Relaxed crystal structures

Hf4O (Cmce), relaxed in r2SCAN:
{"group": "Cmce", "cell": {"a": 6.432, "b": 11.178, "c": 5.075}, "sites": [["Hf", "8e", 0.25, 0.0806, 0.25], ["Hf", "8f", 0, 0.1674, 0.7457], ["O", "4a", 0, 0, 0]]}
